Relaxed structures from a DFT study of butanal adsorbed on W(110), with half a layer of O in threefold hollows (2×1)

They can include metastable forms and reference structures, such as a clean host or a free molecule. Learned potentials proposed many of the starting structures, and made any amorphous part.

A slab (C4H8O9W64), relaxed in r2SCAN+rVV10 with the first 32 atoms held:
85
Lattice="10.9511 0 0 -3.6504 10.3248 0 0 0 29" pbc="T T F"
W 0.913 1.291 5
W 3.65 1.291 5
W 6.388 1.291 5
W 9.126 1.291 5
W 0 3.872 5
W 2.738 3.872 5
W 5.476 3.872 5
W 8.213 3.872 5
W -0.913 6.453 5
W 1.825 6.453 5
W 4.563 6.453 5
W 7.301 6.453 5
W -1.825 9.034 5
W 0.913 9.034 5
W 3.65 9.034 5
W 6.388 9.034 5
W 0 0 7.235
W 2.738 0 7.235
W 5.476 0 7.235
W 8.213 0 7.235
W -0.913 2.581 7.235
W 1.825 2.581 7.235
W 4.563 2.581 7.235
W 7.301 2.581 7.235
W -1.825 5.162 7.235
W 0.913 5.162 7.235
W 3.65 5.162 7.235
W 6.388 5.162 7.235
W -2.738 7.744 7.235
W 0 7.744 7.235
W 2.738 7.744 7.235
W 5.476 7.744 7.235
W 9.111 1.314 9.445
W 8.19 3.885 9.45
W 0.905 1.294 9.496
W 3.638 1.298 9.46
W 6.38 1.303 9.495
W -0.017 3.872 9.482
W 2.712 3.882 9.472
W 5.456 3.892 9.498
W -0.917 6.455 9.495
W 1.82 6.457 9.5
W 4.543 6.476 9.523
W 7.281 6.467 9.454
W -1.827 9.041 9.495
W 0.909 9.034 9.465
W 3.661 9.065 9.472
W 6.372 9.053 9.454
W 9.94 2.678 11.636
W 9.025 5.244 11.647
W 8.102 7.826 11.648
W 5.394 0.045 11.67
W 10.858 0.084 11.656
W 1.823 2.533 11.708
W 7.309 2.564 11.706
W 4.455 2.677 11.66
W 0.9 5.122 11.745
W 6.382 5.147 11.707
W 3.544 5.157 11.749
W -0.002 7.723 11.71
W 5.48 7.727 11.712
W -0.888 10.293 11.714
W 4.582 10.31 11.684
W 2.618 7.86 11.756
O 6.802 0.919 12.838
O 1.333 0.884 12.853
O 0.417 3.418 12.871
O 5.9 3.486 12.858
O -0.529 6.074 12.85
O 5.018 6.082 12.88
O -1.409 8.646 12.851
O 4.198 8.753 12.896
O 2.284 5.519 13.343
C 2.349 6.911 13.762
H 3.37 7.049 14.138
H 1.266 9.351 14.431
H 0.358 7.027 14.63
C 1.394 7.253 14.886
C 1.52 8.717 15.295
H 2.563 8.95 15.534
H 1.643 6.614 15.745
H -0.436 8.883 16.206
C 0.61 9.073 16.46
H 0.704 10.126 16.728
H 0.852 8.478 17.343

A slab (C4H8O9W64), relaxed in r2SCAN+rVV10 with the first 32 atoms held:
85
Lattice="10.9511 0 0 -3.6504 10.3248 0 0 0 29" pbc="T T F"
W 0.913 1.291 5
W 3.65 1.291 5
W 6.388 1.291 5
W 9.126 1.291 5
W 0 3.872 5
W 2.738 3.872 5
W 5.476 3.872 5
W 8.213 3.872 5
W -0.913 6.453 5
W 1.825 6.453 5
W 4.563 6.453 5
W 7.301 6.453 5
W -1.825 9.034 5
W 0.913 9.034 5
W 3.65 9.034 5
W 6.388 9.034 5
W 0 0 7.235
W 2.738 0 7.235
W 5.476 0 7.235
W 8.213 0 7.235
W -0.913 2.581 7.235
W 1.825 2.581 7.235
W 4.563 2.581 7.235
W 7.301 2.581 7.235
W -1.825 5.162 7.235
W 0.913 5.162 7.235
W 3.65 5.162 7.235
W 6.388 5.162 7.235
W -2.738 7.744 7.235
W 0 7.744 7.235
W 2.738 7.744 7.235
W 5.476 7.744 7.235
W 9.101 1.301 9.449
W 6.373 9.055 9.446
W 0.892 1.287 9.475
W 3.623 1.302 9.471
W 6.366 1.31 9.499
W -0.004 3.875 9.5
W 2.729 3.879 9.5
W 5.455 3.894 9.521
W 8.195 3.884 9.454
W -0.912 6.457 9.498
W 1.821 6.452 9.47
W 4.574 6.483 9.471
W 7.287 6.471 9.454
W -1.833 9.037 9.497
W 0.899 9.044 9.461
W 3.64 9.047 9.494
W 10.849 0.093 11.635
W 9.933 2.66 11.647
W 5.366 0.108 11.664
W 1.796 2.534 11.732
W 4.456 2.606 11.742
W 7.292 2.567 11.706
W 0.919 5.153 11.73
W 6.398 5.15 11.707
W 9.022 5.246 11.651
W 0.026 7.716 11.719
W 5.494 7.729 11.686
W 2.657 7.802 11.663
W 8.121 7.828 11.658
W -0.914 10.282 11.708
W 4.569 10.308 11.707
W 3.541 5.293 11.755
O 4.066 8.658 12.843
O 1.328 0.842 12.869
O 6.814 0.908 12.861
O 0.366 3.475 12.856
O 5.928 3.51 12.878
O -0.503 6.073 12.859
O 5.095 6.152 12.89
O -1.403 8.633 12.853
O 3.143 3.066 13.289
C 2.938 4.45 13.743
H 1.895 4.503 14.079
H 4.855 4.587 14.723
C 3.801 4.745 14.953
H 3.688 5.812 15.177
H 3.486 2.846 15.911
C 3.397 3.906 16.165
H 2.341 4.083 16.396
H 5.312 4.029 17.174
C 4.257 4.226 17.38
H 4.166 5.278 17.66
H 3.968 3.624 18.242

A slab (C4H8O9W64), relaxed in r2SCAN+rVV10 with the first 32 atoms held:
85
Lattice="10.9511 0 0 -3.6504 10.3248 0 0 0 29" pbc="T T F"
W 0.913 1.291 5
W 3.65 1.291 5
W 6.388 1.291 5
W 9.126 1.291 5
W 0 3.872 5
W 2.738 3.872 5
W 5.476 3.872 5
W 8.213 3.872 5
W -0.913 6.453 5
W 1.825 6.453 5
W 4.563 6.453 5
W 7.301 6.453 5
W -1.825 9.034 5
W 0.913 9.034 5
W 3.65 9.034 5
W 6.388 9.034 5
W 0 0 7.235
W 2.738 0 7.235
W 5.476 0 7.235
W 8.213 0 7.235
W -0.913 2.581 7.235
W 1.825 2.581 7.235
W 4.563 2.581 7.235
W 7.301 2.581 7.235
W -1.825 5.162 7.235
W 0.913 5.162 7.235
W 3.65 5.162 7.235
W 6.388 5.162 7.235
W -2.738 7.744 7.235
W 0 7.744 7.235
W 2.738 7.744 7.235
W 5.476 7.744 7.235
W 7.286 6.477 9.445
W 6.365 9.047 9.45
W 0.908 1.293 9.497
W 3.644 1.296 9.503
W 6.368 1.314 9.522
W 9.106 1.304 9.454
W -0.002 3.878 9.495
W 2.734 3.871 9.466
W 5.485 3.904 9.473
W 8.197 3.891 9.454
W -0.921 6.456 9.496
W 1.813 6.461 9.459
W 4.555 6.466 9.493
W -1.843 9.035 9.482
W 0.887 9.044 9.471
W 3.631 9.054 9.497
W 10.851 0.08 11.648
W 9.926 2.662 11.647
W 8.115 7.84 11.636
W 1.821 2.563 11.716
W 7.306 2.563 11.712
W 0.938 5.131 11.715
W 6.407 5.147 11.684
W 3.57 5.21 11.666
W 9.033 5.247 11.656
W -0.003 7.695 11.707
W 5.484 7.725 11.705
W 2.63 7.841 11.66
W -0.93 10.286 11.744
W 1.72 10.32 11.743
W 4.557 10.308 11.705
W 4.447 2.705 11.766
O 0.406 3.485 12.849
O 4.975 6.079 12.838
O 1.293 0.908 12.857
O 6.846 0.915 12.878
O 6.027 3.591 12.9
O -0.492 6.047 12.852
O -1.407 8.581 12.871
O 4.074 8.647 12.857
O 4.106 0.356 13.325
C 4.196 1.75 13.759
H 5.207 1.839 14.173
H 2.188 2.215 14.504
C 3.215 2.106 14.857
H 3.524 3.093 15.222
H 2.936 0.116 15.613
C 3.227 1.095 16.004
H 4.25 0.987 16.381
H 1.262 1.6 16.764
C 2.288 1.508 17.129
H 2.577 2.473 17.55
H 2.29 0.775 17.937

A slab (C4H8O9W64), relaxed in r2SCAN+rVV10 with the first 32 atoms held:
85
Lattice="10.9511 0 0 -3.6504 10.3248 0 0 0 29" pbc="T T F"
W 0.913 1.291 5
W 3.65 1.291 5
W 6.388 1.291 5
W 9.126 1.291 5
W 0 3.872 5
W 2.738 3.872 5
W 5.476 3.872 5
W 8.213 3.872 5
W -0.913 6.453 5
W 1.825 6.453 5
W 4.563 6.453 5
W 7.301 6.453 5
W -1.825 9.034 5
W 0.913 9.034 5
W 3.65 9.034 5
W 6.388 9.034 5
W 0 0 7.235
W 2.738 0 7.235
W 5.476 0 7.235
W 8.213 0 7.235
W -0.913 2.581 7.235
W 1.825 2.581 7.235
W 4.563 2.581 7.235
W 7.301 2.581 7.235
W -1.825 5.162 7.235
W 0.913 5.162 7.235
W 3.65 5.162 7.235
W 6.388 5.162 7.235
W -2.738 7.744 7.235
W 0 7.744 7.235
W 2.738 7.744 7.235
W 5.476 7.744 7.235
W 9.103 1.303 9.45
W 6.373 9.058 9.445
W 0.895 1.291 9.482
W 3.624 1.3 9.471
W 6.369 1.31 9.498
W -0.004 3.874 9.496
W 2.732 3.877 9.503
W 5.455 3.895 9.522
W 8.194 3.885 9.453
W -0.915 6.46 9.495
W 1.821 6.453 9.466
W 4.573 6.485 9.473
W 7.285 6.472 9.454
W -1.833 9.038 9.496
W 0.9 9.042 9.46
W 3.642 9.047 9.494
W 10.852 0.097 11.636
W 9.938 2.662 11.648
W 9.013 5.243 11.647
W 5.368 0.097 11.66
W 1.808 2.542 11.744
W 4.457 2.576 11.744
W 7.295 2.564 11.705
W 0.909 5.144 11.716
W 6.393 5.144 11.712
W 0.025 7.713 11.715
W 5.495 7.729 11.685
W 2.657 7.791 11.666
W 8.121 7.828 11.656
W -0.915 10.277 11.707
W 4.571 10.306 11.706
W 3.534 5.286 11.765
O -0.506 6.066 12.849
O 4.062 8.66 12.838
O 1.331 0.837 12.871
O 6.812 0.904 12.857
O 0.38 3.489 12.856
O 5.933 3.497 12.879
O 5.114 6.172 12.899
O -1.404 8.628 12.852
O 3.193 2.937 13.328
C 3.282 4.331 13.759
H 4.296 4.424 14.167
H 1.272 4.759 14.516
C 2.306 4.691 14.859
H 2.59 5.697 15.191
H 2.105 2.716 15.678
C 2.361 3.717 16.037
H 3.389 3.661 16.412
H 0.381 4.169 16.793
C 1.412 4.131 17.153
H 1.664 5.122 17.537
H 1.448 3.43 17.988

A slab (C4H8O9W64), relaxed in r2SCAN+rVV10 with the first 32 atoms held:
85
Lattice="10.9511 0 0 -3.6504 10.3248 0 0 0 29" pbc="T T F"
W 0.913 1.291 5
W 3.65 1.291 5
W 6.388 1.291 5
W 9.126 1.291 5
W 0 3.872 5
W 2.738 3.872 5
W 5.476 3.872 5
W 8.213 3.872 5
W -0.913 6.453 5
W 1.825 6.453 5
W 4.563 6.453 5
W 7.301 6.453 5
W -1.825 9.034 5
W 0.913 9.034 5
W 3.65 9.034 5
W 6.388 9.034 5
W 0 0 7.235
W 2.738 0 7.235
W 5.476 0 7.235
W 8.213 0 7.235
W -0.913 2.581 7.235
W 1.825 2.581 7.235
W 4.563 2.581 7.235
W 7.301 2.581 7.235
W -1.825 5.162 7.235
W 0.913 5.162 7.235
W 3.65 5.162 7.235
W 6.388 5.162 7.235
W -2.738 7.744 7.235
W 0 7.744 7.235
W 2.738 7.744 7.235
W 5.476 7.744 7.235
W 9.117 1.318 9.443
W 8.196 3.898 9.446
W 1.803 6.431 9.431
W 0.913 1.302 9.492
W 3.655 1.288 9.472
W 6.388 1.3 9.514
W -0.007 3.878 9.492
W 2.728 3.871 9.462
W 5.467 3.883 9.502
W -0.929 6.456 9.487
W 4.543 6.469 9.508
W 7.264 6.477 9.465
W -1.831 9.043 9.491
W 0.908 9.046 9.465
W 3.643 9.047 9.539
W 6.361 9.053 9.463
W 10.891 0.112 11.646
W 9.957 2.686 11.648
W 2.555 7.695 11.622
W 8.292 0.062 11.71
W 1.873 2.55 11.717
W 4.488 2.619 11.662
W 7.323 2.602 11.696
W 0.922 5.106 11.712
W 3.544 5.246 11.67
W 6.377 5.173 11.712
W 9.009 5.239 11.65
W -0.037 7.672 11.679
W 8.07 7.849 11.651
W -0.868 10.277 11.713
W 5.481 7.781 11.782
W 1.766 10.319 11.764
O 5.89 3.514 12.843
O -0.51 6.031 12.847
O -1.394 8.608 12.846
O 1.372 0.892 12.852
O 6.909 1.024 12.864
O 0.431 3.467 12.859
O 4.978 6.086 12.884
O 2.331 8.908 13.306
O 4.638 9.009 13.297
C 3.483 8.978 14.142
H 3.536 6.88 14.507
H 3.452 9.936 14.668
C 3.506 7.806 15.089
H 1.384 7.795 15.42
H 4.438 7.854 15.66
C 2.299 7.794 16.02
H 2.283 5.655 16.352
H 2.283 8.714 16.614
C 2.311 6.578 16.936
H 1.448 6.576 17.603
H 3.213 6.555 17.552

A slab (C4H8O9W64), relaxed in rev-vdW-DF2 with the first 32 atoms held:
85
Lattice="10.9873 0 0 -3.6624 10.3589 0 0 0 29.0957" pbc="T T F"
W 0.916 1.295 5.017
W 3.662 1.295 5.017
W 6.409 1.295 5.017
W 9.156 1.295 5.017
W 0 3.885 5.017
W 2.747 3.885 5.017
W 5.494 3.885 5.017
W 8.24 3.885 5.017
W -0.916 6.474 5.017
W 1.831 6.474 5.017
W 4.578 6.474 5.017
W 7.325 6.474 5.017
W -1.831 9.064 5.017
W 0.916 9.064 5.017
W 3.662 9.064 5.017
W 6.409 9.064 5.017
W 0 0 7.259
W 2.747 0 7.259
W 5.494 0 7.259
W 8.24 0 7.259
W -0.916 2.59 7.259
W 1.831 2.59 7.259
W 4.578 2.59 7.259
W 7.325 2.59 7.259
W -1.831 5.179 7.259
W 0.916 5.179 7.259
W 3.662 5.179 7.259
W 6.409 5.179 7.259
W -2.747 7.77 7.259
W 0 7.77 7.259
W 2.747 7.77 7.259
W 5.494 7.77 7.259
W 0.906 1.299 9.525
W 3.649 1.304 9.49
W 6.399 1.307 9.525
W 9.14 1.321 9.474
W -0.018 3.885 9.511
W 2.719 3.896 9.501
W 5.471 3.905 9.528
W 8.216 3.899 9.478
W -0.92 6.476 9.524
W 1.826 6.479 9.53
W 7.304 6.489 9.482
W -1.835 9.071 9.524
W 0.911 9.066 9.493
W 3.671 9.095 9.501
W 6.392 9.084 9.482
W 4.557 6.497 9.551
W 5.405 0.05 11.709
W 10.889 0.091 11.691
W 1.824 2.548 11.742
W 7.329 2.575 11.736
W 4.467 2.69 11.698
W 9.968 2.695 11.675
W 6.4 5.166 11.738
W 9.049 5.266 11.683
W -0.011 7.752 11.741
W 5.491 7.755 11.743
W 8.123 7.86 11.685
W -0.898 10.332 11.746
W 4.59 10.347 11.714
W 0.897 5.149 11.781
W 3.557 5.179 11.784
W 2.62 7.89 11.796
O 1.339 0.892 12.897
O 6.827 0.925 12.882
O 0.415 3.438 12.915
O 5.925 3.501 12.902
O -0.536 6.099 12.897
O 5.042 6.103 12.924
O -1.414 8.679 12.896
O 4.215 8.785 12.939
O 2.296 5.536 13.386
C 2.37 6.932 13.813
H 3.401 7.063 14.191
H 1.303 9.383 14.471
H 0.368 7.045 14.673
C 1.41 7.276 14.936
C 1.528 8.745 15.35
H 2.571 8.978 15.624
H 1.658 6.631 15.802
H -0.467 8.926 16.198
C 0.579 9.11 16.487
H 0.672 10.171 16.758
H 0.788 8.513 17.387

A slab (C4H8O9W64), relaxed in vdW-DF2 with the first 32 atoms held:
85
Lattice="11.2424 0 0 -3.7475 10.5994 0 0 0 29.7714" pbc="T T F"
W 0.937 1.325 5.133
W 3.747 1.325 5.133
W 6.558 1.325 5.133
W 9.369 1.325 5.133
W 0 3.975 5.133
W 2.811 3.975 5.133
W 5.622 3.975 5.133
W 8.431 3.975 5.133
W -0.937 6.625 5.133
W 1.873 6.625 5.133
W 4.684 6.625 5.133
W 7.495 6.625 5.133
W -1.874 9.274 5.133
W 0.937 9.274 5.133
W 3.747 9.274 5.133
W 6.558 9.274 5.133
W 0 0 7.428
W 2.811 0 7.428
W 5.622 0 7.428
W 8.431 0 7.428
W -0.937 2.65 7.428
W 1.873 2.65 7.428
W 4.684 2.65 7.428
W 7.495 2.65 7.428
W -1.874 5.299 7.428
W 0.937 5.299 7.428
W 3.747 5.299 7.428
W 6.558 5.299 7.428
W -2.811 7.95 7.428
W 0 7.95 7.428
W 2.811 7.95 7.428
W 5.622 7.95 7.428
W 3.736 1.335 9.714
W 6.552 1.337 9.75
W 9.353 1.352 9.693
W -0.017 3.977 9.736
W 2.781 3.983 9.72
W 8.407 3.99 9.698
W -0.939 6.625 9.748
W 7.474 6.64 9.703
W -1.876 9.283 9.746
W 0.934 9.274 9.714
W 3.758 9.308 9.728
W 6.54 9.297 9.703
W 0.93 1.329 9.751
W 5.601 3.997 9.751
W 1.872 6.633 9.762
W 4.663 6.649 9.779
W 10.189 2.759 11.944
W 5.527 0.033 11.982
W 11.133 0.095 11.963
W 1.88 2.597 12.02
W 7.516 2.625 12.012
W 4.559 2.766 11.972
W 6.569 5.278 12.011
W 9.252 5.387 11.956
W -0.011 7.925 12.012
W 5.636 7.926 12.018
W 8.293 8.041 11.957
W -0.9 10.566 12.024
W 4.717 10.58 11.993
W 0.928 5.261 12.058
W 3.636 5.276 12.055
W 2.65 8.084 12.109
O 1.37 0.901 13.176
O 6.978 0.934 13.158
O 0.425 3.502 13.194
O 6.072 3.568 13.181
O -0.552 6.232 13.178
O 5.166 6.235 13.194
O -1.452 8.871 13.171
O 4.334 8.987 13.225
O 2.371 5.676 13.683
C 2.468 7.096 14.161
H 3.486 7.185 14.551
H 0.452 7.247 14.994
H 1.504 9.552 15.065
C 1.489 7.39 15.299
C 1.675 8.818 15.862
H 1.679 6.661 16.1
H 2.713 8.955 16.184
H -0.327 9.014 16.706
C 0.714 9.111 17.029
H 0.855 10.126 17.408
H 0.876 8.416 17.857
